Relaxed structures from a DFT study of Co at the Σ7 (21-30)[0001] symmetric tilt grain boundary in hcp Ru

They can include metastable forms and reference structures, such as a clean host or a free molecule. Learned potentials proposed many of the starting structures, and made any amorphous part.

A slab (CoRu107, net moment 6.4 μB), relaxed in r2SCAN with the first 16 atoms held:
108
Lattice="4.2623 7.1544 0 -4.2623 7.1544 0 0 0 36.46" pbc="T T F"
Ru 1.067 2.347 16.278
Ru 1.067 9.502 16.278
Ru -1.064 6.462 17.182
Ru 3.198 6.462 17.182
Ru 1.067 4.999 17.436
Ru 1.067 12.153 17.436
Ru -1.064 8.826 17.639
Ru 3.198 8.826 17.639
Ru 1.067 2.718 18.807
Ru -1.064 4.32 18.838
Ru 1.067 9.873 18.807
Ru -1.064 11.473 18.838
Ru -3.195 7.293 19.244
Ru 1.067 7.293 19.244
Ru -1.064 8.841 20.022
Ru 3.198 8.842 20.022
Ru -1.064 4.443 6.503
Ru -1.064 11.597 6.503
Ru 1.067 2.882 6.757
Ru 1.067 10.037 6.757
Ru -1.064 6.93 7.322
Ru 3.198 6.93 7.322
Ru -3.195 5.443 7.581
Ru 1.067 5.443 7.581
Ru -1.064 2.341 8.142
Ru -1.064 9.495 8.142
Ru -3.195 8.004 8.432
Ru 1.067 8.004 8.432
Ru -1.064 4.934 9.027
Ru -1.064 12.088 9.027
Ru 1.067 3.41 9.303
Ru 1.067 10.565 9.303
Ru -1.064 7.469 9.898
Ru 3.198 7.469 9.898
Ru -3.195 5.951 10.221
Ru 1.067 5.951 10.221
Ru -1.064 2.875 10.798
Ru -1.064 10.03 10.799
Ru -3.195 8.494 11.066
Ru 1.067 8.494 11.066
Ru -1.064 5.438 11.723
Ru 3.198 5.438 11.723
Ru 1.067 3.908 11.99
Ru 1.067 11.062 11.99
Ru -1.064 7.978 12.538
Ru 3.198 7.979 12.538
Ru -3.195 6.455 12.91
Ru 1.067 6.455 12.91
Ru -1.064 3.386 13.449
Ru -1.064 10.541 13.449
Ru 1.067 1.854 13.683
Ru 1.067 9.008 13.683
Ru -1.064 5.929 14.391
Ru 3.198 5.928 14.39
Ru 1.067 4.403 14.684
Ru 1.067 11.557 14.684
Ru -1.064 8.489 15.116
Ru 3.198 8.488 15.116
Ru -3.195 6.971 15.552
Ru 1.067 6.971 15.552
Ru -1.064 3.916 16.168
Ru -1.064 11.07 16.168
Ru 1.067 4.814 20.318
Ru 1.067 11.969 20.318
Ru -1.064 6.301 20.597
Ru 3.198 6.301 20.598
Ru 1.067 2.236 21.374
Ru 1.067 9.391 21.374
Ru -1.064 3.785 21.547
Ru -1.064 10.939 21.547
Ru -3.194 6.845 22.092
Ru 1.066 6.845 22.092
Ru -1.064 8.365 22.529
Ru 3.198 8.362 22.53
Ru 1.068 4.294 23.029
Ru 1.066 11.448 23.029
Ru -1.064 5.834 23.302
Ru 3.198 5.835 23.303
Ru -3.198 8.877 23.976
Ru 1.069 8.877 23.976
Ru -1.064 3.265 24.229
Ru -1.064 10.417 24.244
Ru -3.197 6.337 24.777
Ru 1.068 6.337 24.777
Ru -1.064 7.857 25.147
Ru 3.198 7.864 25.148
Ru 1.063 3.785 25.699
Ru 1.07 10.939 25.699
Ru -1.064 5.315 25.973
Ru -1.064 12.462 25.968
Ru -3.198 8.41 26.608
Ru 1.069 8.41 26.608
Ru -1.064 2.785 26.918
Ru -1.064 9.934 26.87
Ru -3.19 5.829 27.438
Ru 1.061 5.829 27.438
Ru -1.064 7.331 27.779
Ru 3.198 7.331 27.788
Ru 1.073 3.271 28.364
Ru 1.06 10.425 28.364
Ru -1.064 4.804 28.648
Ru -1.064 11.966 28.652
Ru -3.224 7.744 29.179
Ru 1.096 7.744 29.179
Ru -1.064 2.223 29.448
Co -1.065 9.338 29.363
Ru -3.204 5.508 29.951
Ru 1.075 5.508 29.951

A slab (CoRu107, net moment 6 μB), relaxed in r2SCAN with the first 16 atoms held:
108
Lattice="4.2623 7.1544 0 -4.2623 7.1544 0 0 0 36.46" pbc="T T F"
Ru 1.067 2.347 16.278
Ru 1.067 9.502 16.278
Ru -1.064 6.462 17.182
Ru 3.198 6.462 17.182
Ru 1.067 4.999 17.436
Ru 1.067 12.153 17.436
Ru -1.064 8.826 17.639
Ru 3.198 8.826 17.639
Ru 1.067 2.718 18.807
Ru -1.064 4.32 18.838
Ru 1.067 9.873 18.807
Ru -1.064 11.473 18.838
Ru -3.195 7.293 19.244
Ru 1.067 7.293 19.244
Ru -1.064 8.841 20.022
Ru 3.198 8.842 20.022
Ru -1.064 4.422 6.523
Ru -1.064 11.577 6.523
Co 1.067 2.947 6.83
Ru 1.067 10.02 6.759
Ru -1.067 6.926 7.327
Ru 3.201 6.926 7.327
Ru -3.195 5.438 7.579
Ru 1.067 5.441 7.584
Ru -1.056 2.347 8.129
Ru -1.073 9.502 8.129
Ru -3.195 8.003 8.425
Ru 1.067 7.992 8.428
Ru -1.067 4.934 9.038
Ru -1.061 12.089 9.038
Ru 1.067 10.556 9.302
Ru 1.067 3.426 9.35
Ru -1.063 7.467 9.898
Ru 3.197 7.467 9.898
Ru -3.195 5.956 10.216
Ru 1.067 5.959 10.223
Ru -1.069 2.871 10.799
Ru -1.059 10.025 10.799
Ru -3.195 8.494 11.059
Ru 1.067 8.495 11.067
Ru -1.068 5.44 11.723
Ru 3.202 5.44 11.723
Ru 1.067 3.902 11.975
Ru 1.067 11.062 11.99
Ru -1.065 7.978 12.539
Ru 3.199 7.978 12.539
Ru -3.195 6.452 12.915
Ru 1.067 6.453 12.914
Ru -1.063 3.386 13.448
Ru -1.066 10.541 13.448
Ru 1.067 1.852 13.684
Ru 1.067 9.006 13.683
Ru -1.063 5.928 14.393
Ru 3.197 5.927 14.393
Ru 1.067 4.404 14.687
Ru 1.067 11.558 14.684
Ru -1.064 8.488 15.117
Ru 3.198 8.488 15.117
Ru -3.195 6.971 15.552
Ru 1.067 6.971 15.553
Ru -1.064 3.915 16.168
Ru -1.064 11.069 16.167
Ru 1.067 4.814 20.316
Ru 1.067 11.969 20.316
Ru -1.064 6.302 20.596
Ru 3.198 6.302 20.596
Ru 1.067 2.236 21.374
Ru 1.067 9.39 21.374
Ru -1.064 3.785 21.547
Ru -1.064 10.939 21.546
Ru -3.195 6.845 22.091
Ru 1.067 6.845 22.091
Ru -1.064 8.362 22.531
Ru 3.198 8.362 22.531
Ru 1.067 4.296 23.026
Ru 1.067 11.45 23.026
Ru -1.064 5.835 23.305
Ru 3.198 5.835 23.305
Ru -3.195 8.877 23.977
Ru 1.067 8.877 23.977
Ru -1.064 3.266 24.227
Ru -1.064 10.42 24.228
Ru -3.195 6.339 24.78
Ru 1.067 6.339 24.78
Ru -1.064 7.86 25.15
Ru 3.198 7.86 25.15
Ru 1.067 3.784 25.695
Ru 1.067 10.938 25.695
Ru -1.064 5.309 25.962
Ru -1.064 12.464 25.962
Ru -3.195 8.409 26.614
Ru 1.067 8.409 26.614
Ru -1.064 2.785 26.909
Ru -1.064 9.939 26.909
Ru -3.195 5.826 27.438
Ru 1.067 5.826 27.438
Ru -1.064 7.34 27.795
Ru 3.198 7.34 27.795
Ru 1.067 3.287 28.351
Ru 1.067 10.441 28.351
Ru -1.064 4.813 28.643
Ru -1.064 11.967 28.643
Ru -3.195 7.731 29.194
Ru 1.067 7.731 29.194
Ru -1.064 2.22 29.444
Ru -1.064 9.374 29.444
Ru -3.195 5.501 29.959
Ru 1.067 5.501 29.959

A slab (CoRu107, net moment 9.1 μB), relaxed in r2SCAN with the first 16 atoms held:
108
Lattice="4.2623 7.1544 0 -4.2623 7.1544 0 0 0 36.46" pbc="T T F"
Ru 1.067 2.347 16.278
Ru 1.067 9.502 16.278
Ru -1.064 6.462 17.182
Ru 3.198 6.462 17.182
Ru 1.067 4.999 17.436
Ru 1.067 12.153 17.436
Ru -1.064 8.826 17.639
Ru 3.198 8.826 17.639
Ru 1.067 2.718 18.807
Ru -1.064 4.32 18.838
Ru 1.067 9.873 18.807
Ru -1.064 11.473 18.838
Ru -3.195 7.293 19.244
Ru 1.067 7.293 19.244
Ru -1.064 8.841 20.022
Ru 3.198 8.842 20.022
Ru -1.064 4.425 6.509
Ru -1.064 11.626 6.531
Ru 1.069 2.9 6.77
Ru 1.065 10.055 6.77
Ru -1.064 6.917 7.324
Co 3.198 6.942 7.398
Ru -3.211 5.471 7.598
Ru 1.082 5.471 7.598
Ru -1.064 2.326 8.139
Ru -1.064 9.495 8.139
Ru -3.2 7.992 8.411
Ru 1.072 7.993 8.411
Ru -1.064 4.931 9.018
Ru -1.064 12.084 9.061
Ru 1.068 3.415 9.304
Ru 1.066 10.569 9.304
Ru -1.064 7.469 9.889
Ru 3.198 7.461 9.923
Ru -3.192 5.946 10.232
Ru 1.064 5.946 10.232
Ru -1.064 2.875 10.794
Ru -1.064 10.041 10.788
Ru -3.191 8.497 11.06
Ru 1.063 8.497 11.06
Ru -1.064 5.44 11.725
Ru 3.198 5.438 11.732
Ru 1.063 3.91 11.992
Ru 1.071 11.064 11.992
Ru -1.064 7.979 12.537
Ru 3.198 7.98 12.528
Ru -3.194 6.457 12.91
Ru 1.065 6.457 12.91
Ru -1.064 3.387 13.451
Ru -1.064 10.539 13.45
Ru 1.067 1.853 13.681
Ru 1.067 9.008 13.681
Ru -1.064 5.929 14.391
Ru 3.198 5.929 14.394
Ru 1.067 4.404 14.684
Ru 1.067 11.558 14.684
Ru -1.064 8.491 15.116
Ru 3.198 8.488 15.116
Ru -3.194 6.972 15.552
Ru 1.066 6.972 15.553
Ru -1.064 3.916 16.166
Ru -1.064 11.07 16.166
Ru 1.067 4.814 20.317
Ru 1.067 11.969 20.317
Ru -1.064 6.302 20.596
Ru 3.198 6.302 20.596
Ru 1.067 2.236 21.374
Ru 1.067 9.39 21.374
Ru -1.064 3.785 21.547
Ru -1.064 10.939 21.547
Ru -3.195 6.845 22.092
Ru 1.067 6.845 22.092
Ru -1.064 8.362 22.531
Ru 3.198 8.362 22.531
Ru 1.067 4.296 23.026
Ru 1.067 11.45 23.026
Ru -1.064 5.835 23.305
Ru 3.198 5.835 23.305
Ru -3.195 8.877 23.978
Ru 1.067 8.877 23.978
Ru -1.064 3.266 24.227
Ru -1.064 10.42 24.228
Ru -3.195 6.338 24.78
Ru 1.067 6.338 24.78
Ru -1.064 7.86 25.15
Ru 3.198 7.86 25.15
Ru 1.067 3.784 25.695
Ru 1.067 10.938 25.695
Ru -1.064 5.309 25.962
Ru -1.064 12.463 25.962
Ru -3.195 8.409 26.614
Ru 1.067 8.409 26.614
Ru -1.064 2.785 26.909
Ru -1.064 9.939 26.909
Ru -3.195 5.826 27.438
Ru 1.067 5.826 27.438
Ru -1.064 7.34 27.795
Ru 3.198 7.34 27.795
Ru 1.067 3.287 28.351
Ru 1.067 10.441 28.351
Ru -1.064 4.813 28.643
Ru -1.064 11.967 28.643
Ru -3.195 7.731 29.194
Ru 1.067 7.731 29.194
Ru -1.064 2.219 29.444
Ru -1.064 9.374 29.444
Ru -3.195 5.501 29.959
Ru 1.066 5.501 29.959

A slab (CoRu107, net moment 6.3 μB), relaxed in r2SCAN with the first 16 atoms held:
108
Lattice="4.2623 7.1544 0 -4.2623 7.1544 0 0 0 36.46" pbc="T T F"
Ru 1.067 2.347 16.278
Ru 1.067 9.502 16.278
Ru -1.064 6.462 17.182
Ru 3.198 6.462 17.182
Ru 1.067 4.999 17.436
Ru 1.067 12.153 17.436
Ru -1.064 8.826 17.639
Ru 3.198 8.826 17.639
Ru 1.067 2.718 18.807
Ru -1.064 4.32 18.838
Ru 1.067 9.873 18.807
Ru -1.064 11.473 18.838
Ru -3.195 7.293 19.244
Ru 1.067 7.293 19.244
Ru -1.064 8.841 20.022
Ru 3.198 8.842 20.022
Ru -1.064 4.461 6.5
Co -1.065 11.531 6.595
Ru 1.06 2.908 6.763
Ru 1.074 10.063 6.763
Ru -1.064 6.93 7.325
Ru 3.198 6.927 7.323
Ru -3.207 5.421 7.576
Ru 1.078 5.421 7.576
Ru -1.064 2.335 8.14
Ru -1.064 9.491 8.147
Ru -3.19 8.006 8.43
Ru 1.061 8.006 8.43
Ru -1.064 4.934 9.021
Ru -1.064 12.08 9.075
Ru 1.061 3.406 9.312
Ru 1.073 10.56 9.312
Ru -1.064 7.475 9.896
Ru 3.198 7.465 9.887
Ru -3.192 5.953 10.216
Ru 1.064 5.953 10.216
Ru -1.064 2.878 10.8
Ru -1.064 10.022 10.8
Ru -3.198 8.491 11.067
Ru 1.069 8.491 11.067
Ru -1.064 5.436 11.721
Ru 3.198 5.438 11.703
Ru 1.065 3.907 11.991
Ru 1.069 11.061 11.991
Ru -1.064 7.975 12.541
Ru 3.198 7.978 12.54
Ru -3.199 6.452 12.908
Ru 1.07 6.452 12.908
Ru -1.064 3.385 13.449
Ru -1.064 10.543 13.451
Ru 1.068 1.853 13.682
Ru 1.066 9.007 13.682
Ru -1.064 5.929 14.39
Ru 3.198 5.927 14.394
Ru 1.067 4.403 14.684
Ru 1.067 11.558 14.684
Ru -1.064 8.489 15.116
Ru 3.198 8.49 15.115
Ru -3.195 6.97 15.55
Ru 1.067 6.971 15.55
Ru -1.064 3.915 16.168
Ru -1.064 11.069 16.166
Ru 1.067 4.814 20.317
Ru 1.067 11.969 20.317
Ru -1.064 6.302 20.596
Ru 3.198 6.302 20.596
Ru 1.067 2.236 21.374
Ru 1.067 9.391 21.374
Ru -1.064 3.785 21.547
Ru -1.064 10.939 21.547
Ru -3.195 6.845 22.092
Ru 1.067 6.845 22.091
Ru -1.064 8.363 22.531
Ru 3.198 8.363 22.531
Ru 1.067 4.296 23.026
Ru 1.067 11.451 23.026
Ru -1.064 5.835 23.305
Ru 3.198 5.835 23.305
Ru -3.195 8.878 23.978
Ru 1.067 8.878 23.978
Ru -1.064 3.266 24.228
Ru -1.064 10.421 24.227
Ru -3.195 6.339 24.78
Ru 1.067 6.339 24.78
Ru -1.064 7.861 25.151
Ru 3.198 7.861 25.15
Ru 1.067 3.784 25.695
Ru 1.067 10.938 25.695
Ru -1.064 5.31 25.962
Ru -1.064 12.464 25.962
Ru -3.195 8.41 26.614
Ru 1.067 8.41 26.614
Ru -1.064 2.785 26.909
Ru -1.064 9.939 26.909
Ru -3.196 5.827 27.438
Ru 1.067 5.827 27.438
Ru -1.064 7.341 27.795
Ru 3.198 7.341 27.795
Ru 1.067 3.288 28.351
Ru 1.067 10.442 28.351
Ru -1.064 4.814 28.643
Ru -1.064 11.968 28.644
Ru -3.195 7.733 29.194
Ru 1.067 7.733 29.194
Ru -1.064 2.221 29.444
Ru -1.064 9.375 29.444
Ru -3.195 5.501 29.959
Ru 1.066 5.501 29.959

A slab (CoRu108, net moment 8.8 μB), relaxed in r2SCAN with the first 16 atoms held:
109
Lattice="4.2623 7.1544 0 -4.2623 7.1544 0 0 0 36.46" pbc="T T F"
Ru 1.067 2.347 16.278
Ru 1.067 9.502 16.278
Ru -1.064 6.462 17.182
Ru 3.198 6.462 17.182
Ru 1.067 4.999 17.436
Ru 1.067 12.153 17.436
Ru -1.064 8.826 17.639
Ru 3.198 8.826 17.639
Ru 1.067 2.718 18.807
Ru -1.064 4.32 18.838
Ru 1.067 9.873 18.807
Ru -1.064 11.473 18.838
Ru -3.195 7.293 19.244
Ru 1.067 7.293 19.244
Ru -1.064 8.841 20.022
Ru 3.198 8.842 20.022
Co -3.196 7.502 6.023
Ru -1.022 4.434 6.495
Ru -1.107 11.588 6.495
Ru 1.067 2.847 6.724
Ru 1.067 10.057 6.755
Ru -1.074 6.932 7.302
Ru 3.208 6.932 7.303
Ru -3.195 5.411 7.548
Ru 1.067 5.488 7.585
Ru -1.063 2.343 8.145
Ru -1.065 9.497 8.145
Ru 1.067 8.011 8.422
Ru -3.195 8.025 8.474
Ru -1.063 4.932 9.015
Ru -1.066 12.086 9.015
Ru 1.067 3.412 9.296
Ru 1.067 10.554 9.311
Ru -1.061 7.47 9.907
Ru 3.195 7.471 9.907
Ru -3.195 5.949 10.221
Ru 1.067 5.949 10.219
Ru -1.064 2.875 10.793
Ru -1.065 10.029 10.793
Ru -3.195 8.489 11.07
Ru 1.067 8.497 11.066
Ru -1.064 5.439 11.72
Ru 3.198 5.439 11.72
Ru 1.067 3.908 11.986
Ru 1.067 11.061 11.986
Ru -1.064 7.979 12.538
Ru 3.198 7.979 12.538
Ru -3.195 6.455 12.908
Ru 1.067 6.453 12.911
Ru -1.064 3.387 13.451
Ru -1.064 10.542 13.451
Ru 1.067 1.857 13.69
Ru 1.067 9.008 13.684
Ru -1.065 5.927 14.39
Ru 3.199 5.927 14.39
Ru 1.067 4.403 14.683
Ru 1.067 11.558 14.684
Ru -1.064 8.488 15.117
Ru 3.198 8.488 15.117
Ru -3.195 6.971 15.551
Ru 1.067 6.971 15.551
Ru -1.064 3.915 16.166
Ru -1.064 11.07 16.166
Ru 1.067 4.814 20.316
Ru 1.067 11.969 20.316
Ru -1.064 6.302 20.596
Ru 3.198 6.302 20.596
Ru 1.067 2.236 21.374
Ru 1.067 9.39 21.374
Ru -1.064 3.785 21.547
Ru -1.064 10.939 21.547
Ru -3.195 6.845 22.092
Ru 1.067 6.845 22.092
Ru -1.064 8.362 22.531
Ru 3.198 8.362 22.531
Ru 1.067 4.296 23.027
Ru 1.067 11.45 23.026
Ru -1.064 5.835 23.305
Ru 3.198 5.835 23.305
Ru -3.195 8.877 23.977
Ru 1.067 8.877 23.978
Ru -1.064 3.266 24.227
Ru -1.064 10.42 24.227
Ru -3.195 6.338 24.78
Ru 1.067 6.338 24.78
Ru -1.064 7.86 25.15
Ru 3.198 7.86 25.15
Ru 1.067 3.783 25.695
Ru 1.067 10.938 25.696
Ru -1.064 5.309 25.962
Ru -1.064 12.463 25.962
Ru -3.195 8.409 26.614
Ru 1.067 8.409 26.614
Ru -1.064 2.785 26.909
Ru -1.064 9.939 26.909
Ru -3.195 5.825 27.438
Ru 1.067 5.825 27.438
Ru -1.064 7.34 27.795
Ru 3.198 7.34 27.795
Ru 1.067 3.286 28.351
Ru 1.067 10.441 28.351
Ru -1.064 4.813 28.643
Ru -1.064 11.967 28.643
Ru -3.196 7.731 29.194
Ru 1.067 7.731 29.194
Ru -1.064 2.219 29.444
Ru -1.064 9.373 29.444
Ru -3.196 5.501 29.959
Ru 1.067 5.501 29.96

A slab (CoRu108, net moment 7.1 μB), relaxed in r2SCAN with the first 16 atoms held:
109
Lattice="4.2623 7.1544 0 -4.2623 7.1544 0 0 0 36.46" pbc="T T F"
Ru 1.067 2.347 16.278
Ru 1.067 9.502 16.278
Ru -1.064 6.462 17.182
Ru 3.198 6.462 17.182
Ru 1.067 4.999 17.436
Ru 1.067 12.153 17.436
Ru -1.064 8.826 17.639
Ru 3.198 8.826 17.639
Ru 1.067 2.718 18.807
Ru -1.064 4.32 18.838
Ru 1.067 9.873 18.807
Ru -1.064 11.473 18.838
Ru -3.195 7.293 19.244
Ru 1.067 7.293 19.244
Ru -1.064 8.841 20.022
Ru 3.198 8.842 20.022
Co -1.064 8.931 5.788
Ru -1.064 4.441 6.505
Ru -1.064 11.59 6.489
Ru 1.096 2.887 6.742
Ru 1.038 10.041 6.742
Ru -1.064 6.939 7.262
Ru 3.198 6.921 7.314
Ru -3.19 5.448 7.571
Ru 1.062 5.448 7.571
Ru -1.064 2.343 8.134
Ru -1.064 9.51 8.21
Ru -3.195 8.006 8.43
Ru 1.067 8.006 8.43
Ru -1.064 4.919 9.035
Ru -1.064 12.087 9.025
Ru 1.062 3.411 9.311
Ru 1.072 10.565 9.311
Ru -1.064 7.46 9.901
Ru 3.198 7.47 9.892
Ru -3.191 5.948 10.218
Ru 1.063 5.948 10.218
Ru -1.064 2.876 10.794
Ru -1.064 10.034 10.803
Ru -3.197 8.493 11.06
Ru 1.069 8.492 11.06
Ru -1.064 5.438 11.726
Ru 3.198 5.439 11.72
Ru 1.069 3.908 11.991
Ru 1.065 11.062 11.991
Ru -1.064 7.977 12.533
Ru 3.198 7.981 12.534
Ru -3.197 6.454 12.91
Ru 1.069 6.454 12.91
Ru -1.064 3.385 13.45
Ru -1.064 10.542 13.461
Ru 1.068 1.853 13.684
Ru 1.066 9.008 13.684
Ru -1.064 5.927 14.39
Ru 3.198 5.927 14.391
Ru 1.066 4.403 14.683
Ru 1.068 11.558 14.683
Ru -1.064 8.486 15.117
Ru 3.198 8.488 15.115
Ru -3.196 6.97 15.551
Ru 1.067 6.97 15.551
Ru -1.064 3.916 16.166
Ru -1.064 11.07 16.165
Ru 1.067 4.814 20.316
Ru 1.067 11.969 20.316
Ru -1.064 6.302 20.596
Ru 3.198 6.302 20.596
Ru 1.067 2.235 21.374
Ru 1.067 9.39 21.374
Ru -1.064 3.785 21.547
Ru -1.064 10.939 21.547
Ru -3.195 6.845 22.092
Ru 1.067 6.845 22.091
Ru -1.064 8.362 22.531
Ru 3.198 8.362 22.531
Ru 1.067 4.296 23.026
Ru 1.067 11.45 23.026
Ru -1.064 5.835 23.305
Ru 3.198 5.834 23.305
Ru -3.196 8.877 23.977
Ru 1.067 8.877 23.977
Ru -1.064 3.265 24.227
Ru -1.064 10.42 24.227
Ru -3.196 6.338 24.78
Ru 1.067 6.338 24.78
Ru -1.064 7.86 25.15
Ru 3.198 7.86 25.15
Ru 1.067 3.783 25.695
Ru 1.067 10.938 25.695
Ru -1.064 5.309 25.962
Ru -1.064 12.463 25.962
Ru -3.195 8.409 26.614
Ru 1.067 8.409 26.614
Ru -1.064 2.785 26.909
Ru -1.064 9.939 26.909
Ru -3.196 5.825 27.438
Ru 1.067 5.825 27.438
Ru -1.064 7.34 27.795
Ru 3.198 7.34 27.795
Ru 1.067 3.287 28.351
Ru 1.067 10.441 28.351
Ru -1.064 4.813 28.643
Ru -1.064 11.967 28.643
Ru -3.196 7.731 29.194
Ru 1.067 7.731 29.194
Ru -1.064 2.219 29.444
Ru -1.064 9.373 29.444
Ru -3.195 5.501 29.959
Ru 1.067 5.501 29.959

A slab (CoRu107, net moment 4.7 μB), relaxed in r2SCAN with the first 16 atoms held:
108
Lattice="4.2623 7.1544 0 -4.2623 7.1544 0 0 0 36.46" pbc="T T F"
Ru 1.067 2.347 16.278
Ru 1.067 9.502 16.278
Ru -1.064 6.462 17.182
Ru 3.198 6.462 17.182
Ru 1.067 4.999 17.436
Ru 1.067 12.153 17.436
Ru -1.064 8.826 17.639
Ru 3.198 8.826 17.639
Ru 1.067 2.718 18.807
Ru -1.064 4.32 18.838
Ru 1.067 9.873 18.807
Ru -1.064 11.473 18.838
Ru -3.195 7.293 19.244
Ru 1.067 7.293 19.244
Ru -1.064 8.841 20.022
Ru 3.198 8.842 20.022
Ru -1.064 4.442 6.503
Ru -1.064 11.597 6.503
Ru 1.067 2.882 6.756
Ru 1.067 10.037 6.756
Ru -1.064 6.93 7.322
Ru 3.198 6.93 7.322
Ru -3.195 5.443 7.58
Ru 1.067 5.443 7.581
Ru -1.064 2.341 8.142
Ru -1.064 9.495 8.142
Ru -3.195 8.003 8.432
Ru 1.067 8.003 8.432
Ru -1.064 4.934 9.027
Ru -1.064 12.088 9.027
Ru 1.067 3.41 9.303
Ru 1.067 10.564 9.303
Ru -1.064 7.469 9.898
Ru 3.198 7.469 9.898
Ru -3.195 5.951 10.221
Ru 1.067 5.951 10.221
Ru -1.064 2.875 10.798
Ru -1.064 10.03 10.798
Ru -3.195 8.494 11.066
Ru 1.067 8.494 11.066
Ru -1.064 5.438 11.723
Ru 3.198 5.438 11.723
Ru 1.067 3.908 11.99
Ru 1.067 11.062 11.99
Ru -1.064 7.978 12.538
Ru 3.198 7.978 12.537
Ru -3.195 6.455 12.91
Ru 1.067 6.455 12.91
Ru -1.064 3.386 13.449
Ru -1.064 10.541 13.449
Ru 1.067 1.853 13.683
Ru 1.067 9.008 13.683
Ru -1.064 5.928 14.39
Ru 3.198 5.928 14.39
Ru 1.067 4.403 14.683
Ru 1.067 11.557 14.683
Ru -1.064 8.488 15.116
Ru 3.198 8.488 15.116
Ru -3.195 6.971 15.552
Ru 1.067 6.971 15.552
Ru -1.064 3.916 16.167
Ru -1.064 11.07 16.167
Ru 1.067 4.815 20.319
Ru 1.067 11.97 20.316
Ru -1.064 6.303 20.598
Ru 3.198 6.303 20.598
Ru 1.067 2.237 21.374
Ru 1.067 9.392 21.374
Ru -1.065 3.786 21.546
Ru -1.064 10.94 21.546
Ru -3.195 6.847 22.091
Ru 1.067 6.847 22.091
Ru -1.063 8.363 22.531
Ru 3.197 8.364 22.531
Ru 1.067 4.297 23.024
Ru 1.067 11.45 23.026
Ru -1.061 5.836 23.305
Ru 3.195 5.836 23.305
Ru -3.195 8.881 23.975
Ru 1.067 8.88 23.977
Ru -1.063 3.267 24.224
Ru -1.065 10.422 24.224
Ru -3.195 6.339 24.781
Ru 1.067 6.332 24.8
Ru -1.065 7.858 25.148
Ru 3.199 7.858 25.148
Ru 1.067 3.783 25.7
Ru 1.067 10.945 25.689
Ru -1.066 5.313 25.967
Ru -1.063 12.467 25.967
Ru -3.196 8.409 26.613
Ru 1.067 8.4 26.625
Ru -1.065 2.776 26.907
Ru -1.063 9.93 26.907
Ru -3.195 5.838 27.436
Ru 1.067 5.853 27.433
Ru -1.067 7.344 27.785
Ru 3.201 7.344 27.785
Ru 1.067 3.293 28.345
Ru 1.067 10.421 28.358
Ru -1.091 4.801 28.627
Ru -1.038 11.955 28.627
Ru -3.195 7.737 29.205
Ru 1.067 7.817 29.186
Ru -1.038 2.238 29.443
Ru -1.091 9.392 29.443
Co 1.067 5.369 29.912
Ru -3.196 5.483 29.959
